Relaxed structures: P-3m1 BaMg2P2(0001) on F-43m SiGe(110)

5 cells of BaMg2P2(0001) on 4 of SiGe(110), with [1-100] along [1-10]; the film is strained by +3.8% and +1.7% in the plane and −1.4% along its normal. The learned potential PET-MAD placed the film on the substrate, for up to three pairs of terminations. DFT then relaxed up to 6 Å on each side of the interface, with the rest of the substrate held and the rest of the film rigid, and the same atoms of each slab alone.

The interface (15 Ba, 48 Ge, 8 H, 30 Mg, 30 P and 48 Si atoms), relaxed in r2SCAN+rVV10:
179
Lattice="-7.8213 0 0 -3.9106 -11.061 0 0 0 60.48" pbc="T T F"
H -9.77 -7.421 7.63
H -5.859 -7.421 7.63
H -5.859 -1.89 7.63
H -1.949 -1.89 7.63
H -7.808 -10.541 7.66
H -3.897 -10.541 7.66
H -7.808 -5.011 7.66
H -3.897 -5.011 7.66
Si -7.814 -9.662 8.867
Si -3.903 -9.662 8.867
Ge -9.769 -8.313 8.883
Ge -5.858 -8.313 8.883
Si -7.814 -4.132 8.867
Si -3.903 -4.132 8.867
Ge -5.858 -2.783 8.883
Ge -1.948 -2.783 8.883
Ge -11.725 -11.059 10.802
Ge -7.814 -11.059 10.802
Si -9.771 -6.908 10.802
Si -5.86 -6.908 10.802
Ge -7.814 -5.528 10.802
Ge -3.903 -5.528 10.802
Si -5.86 -1.377 10.802
Si -1.95 -1.377 10.802
Si -7.819 -9.677 12.755
Si -3.908 -9.677 12.755
Ge -9.773 -8.294 12.757
Ge -5.862 -8.294 12.757
Si -7.819 -4.147 12.755
Si -3.908 -4.147 12.755
Ge -5.862 -2.764 12.757
Ge -1.952 -2.764 12.757
Si -9.777 -6.913 14.711
Si -5.866 -6.913 14.711
Ge -7.821 -5.53 14.711
Ge -3.911 -5.53 14.711
Si -5.866 -1.383 14.711
Si -1.955 -1.383 14.711
Ge -3.911 0 14.711
Ge 0 0 14.711
Si -7.821 -9.678 16.666
Si -3.911 -9.678 16.666
Ge -9.777 -8.296 16.666
Ge -5.866 -8.296 16.666
Si -7.821 -4.148 16.666
Si -3.911 -4.148 16.666
Ge -5.866 -2.765 16.666
Ge -1.955 -2.765 16.666
Si -9.777 -6.913 18.622
Si -5.866 -6.913 18.622
Ge -7.821 -5.53 18.622
Ge -3.911 -5.53 18.622
Si -5.866 -1.383 18.622
Si -1.955 -1.383 18.622
Ge -3.911 0 18.622
Ge 0 0 18.622
Si -7.821 -9.678 20.577
Si -3.911 -9.678 20.577
Ge -9.777 -8.296 20.577
Ge -5.866 -8.296 20.577
Si -7.821 -4.148 20.577
Si -3.911 -4.148 20.577
Ge -5.866 -2.765 20.577
Ge -1.955 -2.765 20.577
Si -9.777 -6.913 22.532
Si -5.866 -6.913 22.532
Ge -7.821 -5.53 22.532
Ge -3.911 -5.53 22.532
Si -5.866 -1.383 22.532
Si -1.955 -1.383 22.532
Ge -3.911 0 22.532
Ge 0 0 22.532
Si -7.821 -9.678 24.488
Si -3.911 -9.678 24.488
Ge -9.777 -8.296 24.488
Ge -5.866 -8.296 24.488
Si -7.821 -4.148 24.488
Si -3.911 -4.148 24.488
Ge -5.866 -2.765 24.488
Ge -1.955 -2.765 24.488
Ge -3.915 -11.059 26.432
Ge -7.83 -5.579 26.395
Ge -3.893 -5.537 26.414
Si -5.87 -1.382 26.423
Ge -3.911 0.001 26.421
Si -9.79 -6.937 26.499
Si -5.846 -6.918 26.476
Si -1.959 -1.42 26.542
Si -7.856 -9.641 28.343
Si -7.804 -4.164 28.328
Ge -5.851 -2.791 28.335
Si -3.861 -9.718 28.419
Ge -5.848 -8.356 28.421
Si -3.944 -4.222 28.383
Ge -9.776 -8.211 28.574
Ge -1.973 -2.806 28.594
Ge -7.734 -5.805 30.014
Ge -4.003 -0.005 30.162
Si -5.839 -1.489 30.306
Ge -11.657 -10.976 30.417
Si -5.752 -7.137 30.55
Ge -4.046 -5.39 30.459
Si -1.976 -1.229 30.512
Si -9.854 -6.605 30.71
Mg -4.419 -3.252 31.966
Mg -3.274 -9.111 32.293
Mg -7.58 -10.471 32.566
P -5.865 -8.295 32.61
Mg -7.235 -1.869 32.578
Mg -7.367 -6.175 32.678
P -2.213 -1.832 32.778
P -9.794 -6.892 32.963
P -6.264 -4.065 33.594
P -9.94 -10.835 33.763
Ba -4.669 -6.326 35.093
Ba -4.768 -10.784 35.299
Ba -8.792 -4.107 35.267
Ba -8.732 -8.556 35.401
Ba -4.758 -1.953 35.382
P -7.393 -10.773 37.347
P -3.482 -8.561 37.347
P -7.393 -6.348 37.347
P -3.482 -4.136 37.347
P -7.393 -1.924 37.347
Mg -9.995 -10.774 38.097
Mg -6.084 -8.561 38.097
Mg -9.995 -6.349 38.097
Mg -6.084 -4.137 38.097
Mg -2.173 -1.925 38.097
Mg -7.4 -10.775 39.944
Mg -3.489 -8.563 39.944
Mg -7.4 -6.351 39.944
Mg -3.489 -4.138 39.944
Mg -7.4 -1.926 39.944
P -10.002 -10.774 40.696
P -6.091 -8.562 40.696
P -10.002 -6.35 40.696
P -6.091 -4.138 40.696
P -2.18 -1.926 40.696
Ba -4.787 -10.775 42.76
Ba -8.698 -8.562 42.76
Ba -4.787 -6.35 42.76
Ba -8.698 -4.138 42.76
Ba -4.787 -1.926 42.76
P -7.393 -10.773 44.821
P -3.482 -8.561 44.821
P -7.393 -6.348 44.821
P -3.482 -4.136 44.821
P -7.393 -1.924 44.821
Mg -9.995 -10.774 45.572
Mg -6.084 -8.561 45.572
Mg -9.995 -6.349 45.572
Mg -6.084 -4.137 45.572
Mg -2.173 -1.925 45.572
Mg -7.4 -10.775 47.419
Mg -3.489 -8.563 47.419
Mg -7.4 -6.351 47.419
Mg -3.489 -4.138 47.419
Mg -7.4 -1.926 47.419
P -10.002 -10.774 48.171
P -6.091 -8.562 48.171
P -10.002 -6.35 48.171
P -6.091 -4.138 48.171
P -2.18 -1.926 48.171
Ba -4.784 -10.775 50.211
Ba -8.694 -8.563 50.211
Ba -4.784 -6.351 50.211
Ba -8.694 -4.139 50.211
Ba -4.784 -1.927 50.211
P -7.397 -10.777 52.345
P -3.486 -8.565 52.345
P -7.397 -6.353 52.345
P -3.486 -4.14 52.345
P -7.397 -1.928 52.345
Mg -9.999 -10.774 52.856
Mg -6.088 -8.561 52.856
Mg -9.999 -6.349 52.856
Mg -6.088 -4.137 52.856
Mg -2.178 -1.925 52.856

The strained slab of P-3m1 BaMg2P2(0001) alone (15 Ba, 30 Mg and 30 P atoms), relaxed in r2SCAN+rVV10:
75
Lattice="-7.8213 0 0 -3.9106 -11.061 0 0 0 33.6" pbc="T T F"
Mg -7.389 -10.723 6.701
Mg -3.478 -8.511 6.701
Mg -7.389 -6.299 6.701
Mg -3.478 -4.087 6.701
Mg -7.389 -1.875 6.701
P -9.988 -10.724 7.214
P -6.078 -8.512 7.214
P -9.988 -6.3 7.214
P -6.078 -4.088 7.214
P -2.167 -1.875 7.214
Ba -4.778 -10.723 9.348
Ba -8.689 -8.511 9.348
Ba -4.778 -6.299 9.348
Ba -8.689 -4.086 9.348
Ba -4.778 -1.874 9.348
P -7.378 -10.722 11.39
P -3.467 -8.51 11.39
P -7.378 -6.298 11.39
P -3.467 -4.085 11.39
P -7.378 -1.873 11.39
Mg -9.979 -10.723 12.14
Mg -6.069 -8.511 12.14
Mg -9.979 -6.298 12.14
Mg -6.069 -4.086 12.14
Mg -2.158 -1.874 12.14
Mg -7.385 -10.724 13.988
Mg -3.474 -8.512 13.988
Mg -7.385 -6.3 13.988
Mg -3.474 -4.088 13.988
Mg -7.385 -1.875 13.988
P -9.986 -10.724 14.739
P -6.076 -8.511 14.739
P -9.986 -6.299 14.739
P -6.076 -4.087 14.739
P -2.165 -1.875 14.739
Ba -4.772 -10.724 16.803
Ba -8.683 -8.512 16.803
Ba -4.772 -6.299 16.803
Ba -8.683 -4.087 16.803
Ba -4.772 -1.875 16.803
P -7.378 -10.722 18.864
P -3.467 -8.51 18.864
P -7.378 -6.298 18.864
P -3.467 -4.085 18.864
P -7.378 -1.873 18.864
Mg -9.979 -10.723 19.615
Mg -6.069 -8.511 19.615
Mg -9.979 -6.298 19.615
Mg -6.069 -4.086 19.615
Mg -2.158 -1.874 19.615
Mg -7.385 -10.724 21.462
Mg -3.474 -8.512 21.462
Mg -7.385 -6.3 21.462
Mg -3.474 -4.088 21.462
Mg -7.385 -1.875 21.462
P -9.986 -10.724 22.214
P -6.076 -8.511 22.214
P -9.986 -6.299 22.214
P -6.076 -4.087 22.214
P -2.165 -1.875 22.214
Ba -4.768 -10.725 24.255
Ba -8.679 -8.512 24.255
Ba -4.769 -6.3 24.255
Ba -8.679 -4.088 24.255
Ba -4.768 -1.876 24.255
P -7.382 -10.726 26.388
P -3.471 -8.514 26.388
P -7.382 -6.302 26.388
P -3.471 -4.09 26.388
P -7.382 -1.877 26.388
Mg -9.984 -10.723 26.899
Mg -6.073 -8.511 26.899
Mg -9.984 -6.298 26.899
Mg -6.073 -4.086 26.899
Mg -2.163 -1.874 26.899
